Relaxed structures: P41212 TeO2(100) on R-3m RbHoO2(10-14)

3 cells of TeO2(100) on 4 of RbHoO2(10-14), with [001] along [20-2-1]; the film is strained by +0.0% and −3.8% in the plane and +2.6% along its normal. The learned potential PET-MAD placed the film on the substrate, for up to three pairs of terminations. DFT then relaxed up to 6 Å on each side of the interface, with the rest of the substrate held and the rest of the film rigid, and the same atoms of each slab alone.

The interface (32 Ho, 160 O, 32 Rb and 48 Te atoms), relaxed in r2SCAN+rVV10:
272
Lattice="0 7.5995 0 -13.7821 0 0 0 0 53.76" pbc="T T F"
Rb -12.051 4.194 6.815
Rb -8.606 4.194 6.815
Rb -5.16 4.194 6.815
Rb -1.715 4.194 6.815
O -10.34 6.556 7.11
O -6.895 6.556 7.11
O -3.449 6.556 7.11
O -0.004 6.556 7.11
Ho -12.062 0.349 7.376
Ho -8.616 0.349 7.376
Ho -5.17 0.349 7.376
Ho -1.725 0.349 7.376
O -10.339 1.918 7.483
O -6.893 1.918 7.483
O -3.448 1.918 7.483
O -0.002 1.918 7.483
O -12.061 0.527 9.555
O -8.615 0.527 9.555
O -5.17 0.527 9.555
O -1.724 0.527 9.555
Ho -10.338 2.07 9.762
Ho -6.892 2.07 9.762
Ho -3.447 2.07 9.762
Ho -0.001 2.07 9.762
Rb -13.779 5.758 9.764
Rb -10.334 5.758 9.764
Rb -6.888 5.758 9.764
Rb -3.443 5.758 9.764
O -12.061 3.526 10.047
O -8.615 3.526 10.047
O -5.17 3.526 10.047
O -1.724 3.526 10.047
O -10.337 2.098 12.104
O -6.891 2.098 12.104
O -3.446 2.098 12.104
O 0 2.098 12.104
Ho -12.059 3.588 12.356
Ho -8.614 3.588 12.356
Ho -5.168 3.588 12.356
Ho -1.723 3.588 12.356
Rb -12.059 7.388 12.356
Rb -8.614 7.388 12.356
Rb -5.168 7.388 12.356
Rb -1.723 7.388 12.356
O -10.337 5.078 12.608
O -6.891 5.078 12.608
O -3.446 5.078 12.608
O 0 5.078 12.608
O -12.059 3.661 14.647
O -8.614 3.661 14.647
O -5.168 3.661 14.647
O -1.723 3.661 14.647
Rb -10.337 1.351 14.899
Rb -6.891 1.351 14.899
Rb -3.446 1.351 14.899
Rb 0 1.351 14.899
Ho -10.337 5.151 14.899
Ho -6.891 5.151 14.899
Ho -3.446 5.151 14.899
Ho 0 5.151 14.899
O -12.059 6.641 15.15
O -8.614 6.641 15.15
O -5.168 6.641 15.15
O -1.723 6.641 15.15
O -10.337 5.223 17.189
O -6.891 5.223 17.189
O -3.446 5.223 17.189
O 0 5.223 17.189
Rb -12.059 2.913 17.441
Rb -8.614 2.913 17.441
Rb -5.168 2.913 17.441
Rb -1.723 2.913 17.441
Ho -12.059 6.713 17.441
Ho -8.614 6.713 17.441
Ho -5.168 6.713 17.441
Ho -1.723 6.713 17.441
O -10.337 0.603 17.693
O -6.891 0.603 17.693
O -3.446 0.603 17.693
O 0 0.603 17.693
O -12.059 6.785 19.731
O -8.614 6.785 19.731
O -5.168 6.785 19.731
O -1.723 6.785 19.731
Ho -10.337 0.675 19.983
Ho -6.891 0.675 19.983
Ho -3.446 0.675 19.983
Ho 0 0.675 19.983
Rb -10.337 4.475 19.983
Rb -6.891 4.475 19.983
Rb -3.446 4.475 19.983
Rb 0 4.475 19.983
O -12.059 2.165 20.235
O -8.614 2.165 20.235
O -5.168 2.165 20.235
O -1.723 2.165 20.235
O -6.901 0.752 22.241
O -3.428 0.771 22.224
O -13.767 0.79 22.271
O -10.359 0.775 22.254
Ho -12.086 2.202 22.531
Ho -8.615 2.156 22.484
Ho -5.132 2.151 22.468
Ho -1.739 2.221 22.538
Rb -5.134 6.146 22.561
O -6.922 3.7 22.683
O -3.448 3.715 22.74
Rb -12.076 6.181 22.797
Rb -8.592 6.201 22.795
O -13.77 3.757 22.894
O -10.319 3.76 22.894
Rb -1.753 6.244 22.877
O -5.19 2.296 24.747
O -8.618 2.273 24.764
O -1.745 2.354 24.799
Ho -6.806 3.699 24.781
O -12.047 2.346 24.863
Ho -3.595 3.812 24.948
Ho -10.278 3.605 25
O -5.303 5.183 25.039
Ho -0.071 3.669 25.079
O -1.832 5.206 25.63
O -12.185 5.27 25.614
O -8.62 5.094 25.709
Rb -6.439 0.078 26.003
Rb -13.703 0.314 26.163
Rb -10.018 0.264 26.346
Rb -3.294 1.03 26.958
O -3.441 3.708 27.242
O -13.435 3.664 27.492
Te -7.789 4.613 27.487
Te -11.923 4.802 27.576
Te -2.291 5.091 27.651
O -9.187 3.385 27.819
O -8.361 6.204 28.277
O -3.825 6.202 28.306
O -5.825 1.516 28.384
O -12.785 6.288 28.379
O -1.081 1.268 28.579
O -10.475 1.134 28.876
O -6.604 4.15 29.325
O -11.387 3.878 29.436
O -1.843 4.003 29.372
Te -0.559 2.641 29.683
Te -5.376 2.753 29.656
Te -9.958 2.672 29.762
Te -4.952 6.596 29.931
Te -0.349 6.636 30.042
Te -9.653 6.665 30.075
O -3.766 0.4 30.448
O -8.326 0.317 30.512
O -12.965 0.403 30.587
O -4.235 5.185 30.935
O -13.447 5.184 31.006
O -8.918 5.181 31.02
O -6.549 2.184 31.154
O -1.868 2.19 31.177
O -11.227 2.266 31.355
O -6.042 7.004 31.828
O -1.495 7.003 31.778
O -10.665 7.078 31.816
Te -2.671 0.818 32.202
Te -11.899 0.828 32.348
Te -7.244 0.767 32.25
Te -7.481 4.652 32.447
Te -12.034 4.638 32.476
Te -2.853 4.647 32.473
O -13.301 3.297 32.929
O -8.707 3.283 32.926
O -4.102 3.284 32.898
O -12.652 6.085 33.524
O -8.058 6.085 33.524
O -3.464 6.085 33.524
O -10.368 1.322 33.672
O -5.774 1.322 33.672
O -1.18 1.322 33.672
O -11.004 4.099 34.237
O -6.41 4.099 34.237
O -1.816 4.099 34.237
Te -9.716 2.764 34.679
Te -5.122 2.764 34.679
Te -0.528 2.764 34.679
Te -9.615 6.558 34.955
Te -5.021 6.558 34.955
Te -0.426 6.558 34.955
O -12.942 0.313 35.394
O -8.348 0.313 35.394
O -3.754 0.313 35.394
O -13.566 5.119 35.97
O -8.972 5.119 35.97
O -4.378 5.119 35.97
O -11.267 2.273 36.117
O -6.673 2.273 36.117
O -2.079 2.273 36.117
O -10.641 7.088 36.68
O -6.047 7.088 36.68
O -1.453 7.088 36.68
Te -11.913 0.83 37.129
Te -7.319 0.83 37.129
Te -2.725 0.83 37.129
Te -12.011 4.648 37.404
Te -7.417 4.648 37.404
Te -2.823 4.648 37.404
O -13.298 3.319 37.85
O -8.704 3.319 37.85
O -4.11 3.319 37.85
O -12.652 6.085 38.425
O -8.058 6.085 38.425
O -3.464 6.085 38.425
O -10.368 1.322 38.573
O -5.774 1.322 38.573
O -1.18 1.322 38.573
O -11.004 4.099 39.139
O -6.41 4.099 39.139
O -1.816 4.099 39.139
Te -9.716 2.764 39.58
Te -5.122 2.764 39.58
Te -0.528 2.764 39.58
Te -9.615 6.558 39.856
Te -5.021 6.558 39.856
Te -0.426 6.558 39.856
O -12.942 0.313 40.296
O -8.348 0.313 40.296
O -3.754 0.313 40.296
O -13.566 5.119 40.872
O -8.972 5.119 40.872
O -4.378 5.119 40.872
O -11.267 2.273 41.019
O -6.673 2.273 41.019
O -2.079 2.273 41.019
O -10.645 7.056 41.614
O -6.051 7.056 41.614
O -1.457 7.056 41.614
Te -11.867 0.841 42.09
Te -7.273 0.841 42.09
Te -2.679 0.841 42.09
Te -12.07 4.624 42.286
Te -7.476 4.624 42.286
Te -2.882 4.624 42.286
O -13.281 3.247 42.796
O -8.687 3.247 42.796
O -4.093 3.247 42.796
O -12.761 6.056 43.305
O -8.167 6.056 43.305
O -3.573 6.056 43.305
O -10.449 1.368 43.543
O -5.855 1.368 43.543
O -1.261 1.368 43.543
O -10.976 4.18 44.048
O -6.381 4.18 44.048
O -1.788 4.18 44.048
Te -9.747 2.831 44.56
Te -5.153 2.831 44.56
Te -0.559 2.831 44.56
Te -9.562 6.349 44.845
Te -4.968 6.349 44.845
Te -0.374 6.349 44.845
O -12.75 0.145 45.217
O -8.156 0.145 45.217
O -3.562 0.145 45.217
O -13.538 4.913 45.78
O -8.944 4.913 45.78
O -4.35 4.913 45.78
O -11.195 2.295 46.148
O -6.601 2.295 46.148
O -2.007 2.295 46.148
O -10.378 7.178 46.708
O -5.784 7.178 46.708
O -1.19 7.178 46.708
Te -11.873 0.698 46.828
Te -7.279 0.698 46.828
Te -2.685 0.698 46.828

The strained slab of P41212 TeO2(100) alone (96 O and 48 Te atoms), relaxed in r2SCAN+rVV10:
144
Lattice="0 7.5995 0 -13.7821 0 0 0 0 33.6" pbc="T T F"
Te -12.067 4.509 7.263
Te -7.473 4.509 7.263
Te -2.878 4.509 7.262
O -13.561 3.41 7.392
O -8.967 3.41 7.392
O -4.372 3.41 7.392
O -12.712 6.105 7.942
O -8.118 6.105 7.943
O -3.523 6.105 7.942
O -10.402 1.149 8.313
O -5.808 1.149 8.313
O -1.214 1.149 8.313
O -11.179 3.96 8.864
O -6.585 3.96 8.864
O -1.99 3.96 8.863
Te -9.793 2.571 9.254
Te -5.198 2.572 9.254
Te -0.604 2.571 9.255
Te -9.583 6.648 9.521
Te -4.988 6.647 9.521
Te -0.395 6.647 9.521
O -12.952 0.384 10.037
O -8.358 0.385 10.037
O -3.764 0.385 10.037
O -13.491 5.184 10.527
O -8.896 5.184 10.527
O -4.302 5.184 10.526
O -11.187 2.269 10.779
O -6.593 2.269 10.778
O -1.999 2.268 10.779
O -10.654 7.063 11.265
O -6.059 7.063 11.265
O -1.466 7.062 11.266
Te -11.859 0.828 11.791
Te -7.265 0.828 11.791
Te -2.671 0.827 11.791
Te -12.066 4.648 11.984
Te -7.472 4.648 11.984
Te -2.878 4.648 11.984
O -13.298 3.277 12.445
O -8.704 3.277 12.445
O -4.11 3.277 12.445
O -12.655 6.085 13.05
O -8.061 6.085 13.05
O -3.467 6.085 13.05
O -10.371 1.322 13.198
O -5.777 1.322 13.198
O -1.183 1.322 13.198
O -11.007 4.098 13.764
O -6.413 4.098 13.764
O -1.819 4.098 13.764
Te -9.72 2.764 14.205
Te -5.126 2.764 14.205
Te -0.532 2.764 14.205
Te -9.618 6.558 14.481
Te -5.024 6.558 14.481
Te -0.43 6.558 14.481
O -12.945 0.312 14.921
O -8.351 0.312 14.921
O -3.757 0.312 14.921
O -13.569 5.118 15.497
O -8.975 5.118 15.497
O -4.381 5.118 15.497
O -11.27 2.273 15.644
O -6.676 2.273 15.644
O -2.082 2.273 15.644
O -10.644 7.088 16.206
O -6.05 7.088 16.206
O -1.456 7.088 16.206
Te -11.916 0.83 16.656
Te -7.322 0.83 16.656
Te -2.728 0.83 16.656
Te -12.014 4.647 16.93
Te -7.42 4.647 16.93
Te -2.826 4.647 16.93
O -13.301 3.319 17.376
O -8.707 3.319 17.376
O -4.113 3.319 17.376
O -12.655 6.085 17.952
O -8.061 6.085 17.952
O -3.467 6.085 17.952
O -10.371 1.322 18.1
O -5.777 1.322 18.1
O -1.183 1.322 18.1
O -11.007 4.098 18.665
O -6.413 4.098 18.665
O -1.819 4.098 18.665
Te -9.72 2.764 19.107
Te -5.126 2.764 19.107
Te -0.532 2.764 19.107
Te -9.618 6.558 19.383
Te -5.024 6.558 19.383
Te -0.43 6.558 19.383
O -12.945 0.312 19.822
O -8.351 0.312 19.822
O -3.757 0.312 19.822
O -13.569 5.118 20.398
O -8.975 5.118 20.398
O -4.381 5.118 20.398
O -11.27 2.273 20.545
O -6.676 2.273 20.545
O -2.082 2.273 20.545
O -10.648 7.056 21.14
O -6.054 7.056 21.14
O -1.46 7.056 21.14
Te -11.87 0.841 21.616
Te -7.277 0.841 21.616
Te -2.682 0.841 21.616
Te -12.073 4.624 21.812
Te -7.479 4.624 21.812
Te -2.885 4.624 21.812
O -13.284 3.247 22.323
O -8.69 3.247 22.323
O -4.096 3.247 22.323
O -12.764 6.055 22.831
O -8.17 6.055 22.831
O -3.576 6.055 22.831
O -10.452 1.367 23.07
O -5.858 1.367 23.07
O -1.264 1.367 23.07
O -10.979 4.18 23.574
O -6.385 4.18 23.574
O -1.791 4.18 23.574
Te -9.75 2.83 24.087
Te -5.156 2.83 24.087
Te -0.562 2.83 24.087
Te -9.565 6.349 24.371
Te -4.971 6.349 24.371
Te -0.377 6.349 24.371
O -12.753 0.145 24.744
O -8.159 0.145 24.744
O -3.565 0.145 24.744
O -13.541 4.912 25.306
O -8.947 4.912 25.306
O -4.354 4.912 25.306
O -11.198 2.295 25.674
O -6.604 2.295 25.674
O -2.01 2.295 25.674
O -10.381 7.178 26.234
O -5.787 7.178 26.234
O -1.193 7.178 26.234
Te -11.876 0.697 26.355
Te -7.282 0.697 26.355
Te -2.688 0.697 26.355
